Relaxed surfaces of Ba2Sr2Mn2SbTaFO11 (I41)

Miller indices refer to the conventional cell with roughly a = 8.0 Å, c = 16.4 Å. A slab's termination, or an adsorbate's site, needn't be the most stable one. Unless it was free, the lattice is the bulk crystal's, which may come from another functional.

A (100) slab (12 Ba, 6 F, 12 Mn, 66 O, 6 Sb, 12 Sr and 6 Ta atoms, net moment 0.9 μB), relaxed in r2SCAN with the first 56 atoms held:
120
Lattice="8.0443 0 0 0 16.4744 0 0 0 28.0679" pbc="T T F"
O 0.164 4.279 11.946
O 4.061 8.326 11.939
Sr 2.112 10.419 11.942
Ba 5.95 10.409 11.95
Sr 1.93 14.538 11.922
Ba 6.106 14.528 11.94
O 4.137 0.106 12.036
O 3.903 4.166 11.975
O 7.93 8.344 12.01
O 8.006 0.089 12.106
Sr 1.91 2.182 12.103
Ba 6.116 2.172 12.096
Sr 2.092 6.3 12.124
Ba 5.96 6.291 12.106
O 0.119 12.404 12.071
O 3.858 12.516 12.1
O 2.059 0.048 13.915
O 1.934 8.398 13.87
O 6.046 12.462 13.919
Ta 4.022 0.104 14.034
O 4.022 2.006 14.034
F 0 2.199 14.034
Mn 4.022 4.087 14.034
O 5.95 4.207 13.996
Mn 0 4.386 14.034
F 4.022 6.317 14.034
O 0 6.424 14.034
Sb 0 8.382 14.034
Mn 4.022 8.504 14.034
O 0 10.391 14.034
O 4.022 10.543 14.034
Ta 0 12.46 14.034
Sb 4.022 12.5 14.034
O 0 14.362 14.034
O 4.022 14.509 14.034
Mn 0 16.443 14.034
O 2.095 4.207 14.072
O 1.998 12.462 14.148
O 5.985 0.048 14.153
O 6.11 8.398 14.198
Sr 5.953 6.3 15.944
O 0.038 0.089 15.961
O 3.908 0.106 16.032
Ba 1.928 2.172 15.972
Sr 6.134 2.182 15.964
Ba 2.084 6.291 15.962
O 7.925 12.404 15.997
O 4.186 12.516 15.968
O 4.141 4.166 16.093
O 7.88 4.279 16.122
O 0.114 8.344 16.058
O 3.984 8.326 16.129
Ba 2.094 10.409 16.118
Sr 5.932 10.419 16.126
Ba 1.938 14.528 16.128
Sr 6.114 14.538 16.146
Ba 2.034 6.226 8.001
O 4.366 4.33 8.109
O 7.733 4.419 8.094
O 0.206 8.151 8.068
O 3.84 8.098 8.162
Ba 2.175 10.182 8.163
Sr 5.904 6.349 8.284
Sr 6.085 2.404 8.374
O 6.344 0.254 9.801
O 1.991 12.256 9.83
Sb 3.893 0.033 9.9
O 2.012 4.221 9.854
Ta 8.001 8.399 9.927
O 8.043 10.338 9.921
O 8.022 2.276 10.016
Ta 3.955 4.181 9.995
Sb 0.023 4.281 9.999
Mn 3.985 8.182 10.03
O 6.066 8.178 9.964
F 4.032 10.612 9.984
O 4.171 2.238 10.073
O 3.946 6.148 10.123
O 0.143 6.299 10.105
Mn 8.028 12.351 10.059
O 6.043 12.502 10.12
Mn 4.037 12.637 10.081
F 0.142 14.463 10.125
Mn 0.062 0.3 10.188
O 6.054 4.292 10.21
O 2.002 8.467 10.163
O 3.882 14.471 10.224
O 1.964 0.211 10.363
O 6.081 0.211 17.705
O 4.162 14.471 17.844
Mn 7.982 0.3 17.879
O 1.99 4.292 17.858
O 4.099 6.148 17.945
O 6.043 8.467 17.905
O 2.001 12.502 17.948
F 7.902 14.463 17.943
O 3.874 2.238 17.995
O 7.901 6.299 17.963
Mn 4.059 8.182 18.037
Mn 0.017 12.351 18.009
Mn 4.007 12.637 17.987
O 0.022 2.276 18.052
Ta 4.09 4.181 18.073
Sb 8.021 4.281 18.069
O 1.978 8.178 18.104
Ta 0.043 8.399 18.14
O 0.002 10.338 18.146
F 4.013 10.612 18.084
Sb 4.152 0.033 18.168
O 6.033 4.221 18.214
O 6.053 12.256 18.237
O 1.7 0.254 18.267
Sr 1.96 2.404 19.694
Sr 2.14 6.349 19.784
O 4.204 8.098 19.906
Ba 5.869 10.182 19.905
O 3.678 4.33 19.959
O 0.311 4.419 19.974
O 7.838 8.151 20
Ba 6.011 6.226 20.067

A (101) slab (8 Ba, 4 F, 8 Mn, 44 O, 4 Sb, 8 Sr and 4 Ta atoms, net moment 1.9 μB), relaxed in r2SCAN with the first 40 atoms held:
80
Lattice="8.0443 0 0 -4.0221 9.1667 0 0 0 31.1343" pbc="T T F"
O 2.024 2.082 12.3
Ta 4.022 2.029 12.402
Sb 0 2.066 12.42
O 0.114 6.609 12.415
O 6.02 1.981 12.506
O 3.984 6.563 12.471
O 4.022 3.739 13.237
O 0 3.871 13.302
Sr -2.112 8.445 13.386
Ba 2.094 8.439 13.375
O 3.903 1.118 14.142
Mn 4.022 5.609 14.15
O -1.963 5.732 14.078
O 0.164 1.232 14.165
Ta 0 5.73 14.209
O 1.963 5.628 14.292
O 0 7.44 15.044
F 4.022 7.613 15.129
Sr 2.092 2.97 15.212
Ba 5.96 2.969 15.191
O 4.061 4.871 15.935
Mn 4.022 0.143 15.957
O 2.095 0.234 16.044
O 5.95 0.268 15.975
O -0.114 4.856 16.006
Mn 0 0.411 16.088
F 4.022 2.147 16.936
Ba -2.094 6.739 16.858
Sr 2.112 6.751 16.856
O 0 2.243 16.982
O 1.934 4.088 17.701
Sb 0 4.002 17.842
O 0.119 8.478 17.842
Mn 4.022 4.112 17.895
O 3.858 8.566 17.917
O 6.11 3.944 17.996
Sr 5.953 1.294 18.645
Ba 2.084 1.277 18.657
O 0 5.807 18.723
O 4.022 5.944 18.79
O 6.115 3.427 8.625
O 1.94 3.582 8.783
Mn 4.1 3.767 8.794
Mn -0.054 3.904 8.909
F 3.974 8.827 9.024
Ba 1.959 1.085 9.695
F 4.168 5.595 9.811
Sr 6.147 1.08 9.896
O -0.146 5.485 9.964
Sb -0.03 7.463 10.468
O -0.118 2.734 10.616
O 4.148 2.756 10.581
O 2.146 7.59 10.653
Mn 4.022 7.57 10.759
O -2.094 7.529 10.879
Ba 2.072 4.834 11.344
Sr -2.091 4.933 11.467
O 4.038 0.207 11.567
O 0.021 0.248 11.654
O -1.996 7.756 19.484
O 0.084 3.118 19.586
O 3.976 3.268 19.568
Ta 0.018 7.683 19.669
Sb 4.029 7.696 19.688
O 2.002 7.559 19.771
O 4.101 0.335 20.249
O -0.038 0.358 20.412
Sr -1.918 4.921 20.614
Ba 2.043 4.902 20.726
O 6.016 2.208 21.236
Mn 4.025 2.066 21.331
O 2.025 2.16 21.282
O 4.222 6.86 21.435
O -0.221 6.979 21.404
Ta -0.015 2.268 21.555
O -0.046 3.997 22.149
Sr -2.013 8.901 22.197
Ba 1.982 8.827 22.445
O 3.982 1.103 22.815
O 0.034 1.098 23.004

A (101) slab (8 Ba, 4 F, 8 Mn, 44 O, 4 Sb, 8 Sr and 4 Ta atoms, net moment 1.3 μB), relaxed in r2SCAN with the first 40 atoms held:
80
Lattice="8.0443 0 0 -4.0221 9.1667 0 0 0 31.1343" pbc="T T F"
O 2.024 2.082 12.3
Ta 4.022 2.029 12.402
Sb 0 2.066 12.42
O 0.114 6.609 12.415
O 6.02 1.981 12.506
O 3.984 6.563 12.471
O 4.022 3.739 13.237
O 0 3.871 13.302
Sr -2.112 8.445 13.386
Ba 2.094 8.439 13.375
O 3.903 1.118 14.142
Mn 4.022 5.609 14.15
O -1.963 5.732 14.078
O 0.164 1.232 14.165
Ta 0 5.73 14.209
O 1.963 5.628 14.292
O 0 7.44 15.044
F 4.022 7.613 15.129
Sr 2.092 2.97 15.212
Ba 5.96 2.969 15.191
O 4.061 4.871 15.935
Mn 4.022 0.143 15.957
O 2.095 0.234 16.044
O 5.95 0.268 15.975
O -0.114 4.856 16.006
Mn 0 0.411 16.088
F 4.022 2.147 16.936
Ba -2.094 6.739 16.858
Sr 2.112 6.751 16.856
O 0 2.243 16.982
O 1.934 4.088 17.701
Sb 0 4.002 17.842
O 0.119 8.478 17.842
Mn 4.022 4.112 17.895
O 3.858 8.566 17.917
O 6.11 3.944 17.996
Sr 5.953 1.294 18.645
Ba 2.084 1.277 18.657
O 0 5.807 18.723
O 4.022 5.944 18.79
O 6.184 3.406 8.585
O 1.823 3.58 8.778
Mn 4.203 3.761 8.813
Mn -0.049 3.914 8.933
F 3.982 8.777 9.037
Ba 1.946 1.076 9.708
F 4.198 5.539 9.803
Sr 6.162 1.038 9.92
O -0.157 5.46 9.954
Sb -0.025 7.474 10.471
O -0.133 2.732 10.616
O 4.142 2.73 10.552
O 2.13 7.571 10.661
Mn 4.026 7.55 10.77
O -2.081 7.519 10.9
Ba 2.076 4.839 11.355
Sr -2.075 4.96 11.528
O 4.045 0.202 11.556
O 0.019 0.263 11.647
O -1.996 7.754 19.479
O 0.084 3.114 19.582
O 3.981 3.263 19.601
Ta 0.017 7.68 19.673
Sb 4.03 7.693 19.69
O 2.002 7.558 19.769
O 4.1 0.334 20.246
O -0.036 0.354 20.41
Sr -1.928 4.908 20.613
Ba 2.045 4.896 20.728
O 6.02 2.198 21.235
Mn 4.024 2.065 21.322
O 2.02 2.153 21.282
O 4.223 6.856 21.436
O -0.223 6.982 21.406
Ta -0.016 2.262 21.556
O -0.048 3.993 22.146
Sr -2.012 8.902 22.203
Ba 1.978 8.828 22.45
O 3.981 1.101 22.812
O 0.033 1.095 23.006

A (112) slab (12 Ba, 6 F, 12 Mn, 66 O, 6 Sb, 12 Sr and 6 Ta atoms), relaxed in r2SCAN with the first 44 atoms held:
120
Lattice="10.0103 0 0 0 11.3763 0 0 0 29.7417" pbc="T T F"
Mn 3.52 0 12.48
Mn 8.525 2.844 12.48
Sb 3.665 5.688 12.581
Sb 8.67 8.532 12.581
O 7.865 1.454 13.648
O 2.967 4.205 13.62
F 5.355 0 13.748
Ba 0.324 0.11 13.738
O 2.829 1.336 13.693
Sr 5.333 2.716 13.75
F 0.35 2.844 13.748
Ba 0.332 5.578 13.727
O 5.318 5.688 13.722
O 7.871 7.02 13.67
O 0.313 8.532 13.722
Sr 5.349 8.66 13.726
O 2.806 9.836 13.654
O 7.715 4.216 13.793
O 2.774 7.039 13.803
O 7.84 9.784 13.81
Ta 7.02 5.688 14.898
Ta 2.015 8.532 14.898
Mn 7.155 0 14.991
Mn 2.15 2.844 14.991
O 6.233 7.161 15.939
Ba 3.78 0.007 15.982
O 6.294 1.592 16.049
Sr 8.803 2.83 15.973
O 8.586 5.688 15.979
O 3.581 8.532 15.979
O 1.261 10.026 15.995
O 8.832 0 16.149
O 3.827 2.844 16.149
O 1.177 4.352 16.086
O 6.174 4.356 16.128
O 1.133 7.228 16.077
O 6.151 9.922 16.13
O 1.157 1.484 16.24
Ba 3.655 5.681 16.164
Sr 8.657 8.546 16.184
Mn 0.288 5.688 17.161
Mn 5.293 8.532 17.161
Sb 0.433 0 17.261
Sb 5.438 2.844 17.261
Sb 7.027 0.131 7.958
Sb 1.882 2.794 7.961
O 1.286 1.2 8.91
O 5.783 1.27 8.995
O 6.094 4.069 9.041
Ba 3.807 5.975 9.008
O 6.573 9.951 8.969
O 8.51 0.663 9.093
O 3.447 2.966 9.114
O 0.852 3.954 9.054
O 0.414 9.882 9.052
F 8.729 5.723 9.16
Sr 8.609 8.173 9.166
F 3.699 8.615 9.19
Ba 3.584 11.164 9.177
O 1.284 6.859 9.316
O 6.093 7.25 9.339
Sr 8.527 3.197 9.386
Ta 5.225 2.875 10.148
Ta 0.193 11.354 10.138
Mn 0.466 5.628 10.281
Mn 5.439 8.584 10.32
Sr 1.961 8.458 11.172
O 1.808 11.185 11.166
O 9.58 1.551 11.344
O 6.777 2.733 11.281
O 4.51 4.334 11.317
Ba 6.994 5.72 11.292
O 4.267 1.465 11.36
O 9.374 4.308 11.439
O 9.52 7.3 11.363
O 4.524 10.026 11.367
Ba 6.891 0.024 11.52
O 2.004 5.504 11.499
O 4.294 7.161 11.499
O 6.975 8.525 11.547
O 9.278 10.122 11.452
Sr 1.923 2.828 11.563
Sr 2.047 2.954 18.234
O 7.141 2.901 18.327
O 4.624 7.107 18.324
F 7.244 8.585 18.304
O 9.775 9.851 18.271
Ba 7.1 11.304 18.297
O 2.131 0.12 18.367
O 4.753 1.382 18.438
O 9.702 4.134 18.387
O 4.567 4.162 18.416
F 2.152 5.671 18.374
O 9.589 7.037 18.356
O 4.553 9.899 18.377
O 9.573 1.291 18.512
Ba 7.113 5.79 18.534
Sr 2.042 8.405 18.599
Ta 8.793 2.897 19.686
Mn 3.811 5.732 19.665
Mn 8.85 8.488 19.655
Ta 3.815 11.24 19.675
O 3.004 7.034 20.48
O 7.898 7.341 20.532
Sr 5.309 8.226 20.519
O 0.337 8.465 20.549
O 2.813 9.966 20.523
O 8.141 9.996 20.537
Sr 5.499 3.209 20.563
O 2.927 4.323 20.562
O 7.997 4.273 20.596
O 5.294 5.68 20.584
O 7.704 1.568 20.708
Ba 0.376 5.92 20.744
O 3.228 1.397 20.769
O 0.368 2.721 20.787
O 5.376 10.935 20.765
Ba 0.503 11.086 20.759
Mn 2.172 2.836 21.403
Mn 7.12 11.296 21.439

A (001) slab (8 Ba, 4 F, 8 Mn, 44 O, 4 Sb, 8 Sr and 4 Ta atoms, net moment 1.4 μB), relaxed in r2SCAN with the first 38 atoms held:
80
Lattice="8.0443 0 0 0 8.0443 0 0 0 30.5352" pbc="T T F"
F 0 0 12.211
Ba 1.938 1.928 12.185
Sr 6.114 1.91 12.194
O 4.022 4.022 12.166
Sr 1.93 6.134 12.194
Ba 6.106 6.116 12.185
O 4.022 0 12.318
Mn 0 4.022 14.099
O 3.908 2.024 14.237
O 0.038 2.095 14.22
O 5.985 3.903 14.179
Ta 4.022 4.022 14.235
O 2.059 4.141 14.179
O 8.006 5.95 14.22
O 4.137 6.02 14.237
Sb 4.022 0 14.276
O 5.956 0.164 14.291
O 2.088 7.88 14.291
Mn 0 0 14.398
O 4.022 4.022 16.137
O 4.022 0 16.284
Ba 1.928 2.084 16.303
Sr 6.134 2.092 16.313
F 0 4.022 16.33
Sr 1.91 5.953 16.313
Ba 6.116 5.96 16.303
O 0 0 16.436
Mn 4.022 4.022 18.218
O 4.141 1.963 18.297
O 2.095 3.984 18.338
O 5.95 4.061 18.338
O 3.903 6.081 18.297
Sb 0 0 18.394
Ta 4.022 0 18.353
O 2.024 0.114 18.356
O 7.88 1.934 18.41
O 0.164 6.11 18.41
O 6.02 7.93 18.356
F 4.022 0 7.709
O 0 0 7.884
Ba 1.954 1.915 8.11
O 0 4.022 8.111
O 4.022 4.022 8.138
Ba 6.09 6.129 8.11
Sr 6.061 1.885 8.405
Sr 1.984 6.159 8.405
Mn 0 0 9.907
O 1.967 0.047 10.017
O 6.078 7.997 10.017
O 7.922 2.05 10.097
O 4.18 2.066 10.13
O 2.008 3.917 10.092
Ta 0 4.022 10.084
Sb 4.022 4.022 10.109
O 6.036 4.127 10.092
O 0.123 5.995 10.097
O 3.864 5.978 10.13
Mn 4.022 0 10.273
O 0 4.022 12.015
Mn 0 4.022 18.61
O 4.022 0 20.242
O 0 0 20.384
F 4.022 4.022 20.366
Ba 2.102 2.108 20.531
Ba 5.942 5.937 20.531
Sr 5.921 2.122 20.648
Sr 2.123 5.922 20.648
O 0 4.022 20.665
Ta 0 0 22.278
O 6.07 0.02 22.34
O 4.043 1.976 22.298
O 4.001 6.068 22.298
O 1.974 8.025 22.34
Mn 4.022 0 22.39
O 8.033 1.916 22.446
O 5.92 3.986 22.402
O 2.124 4.058 22.402
O 0.011 6.128 22.446
Mn 4.022 4.022 22.595
Sb 0 4.022 22.673
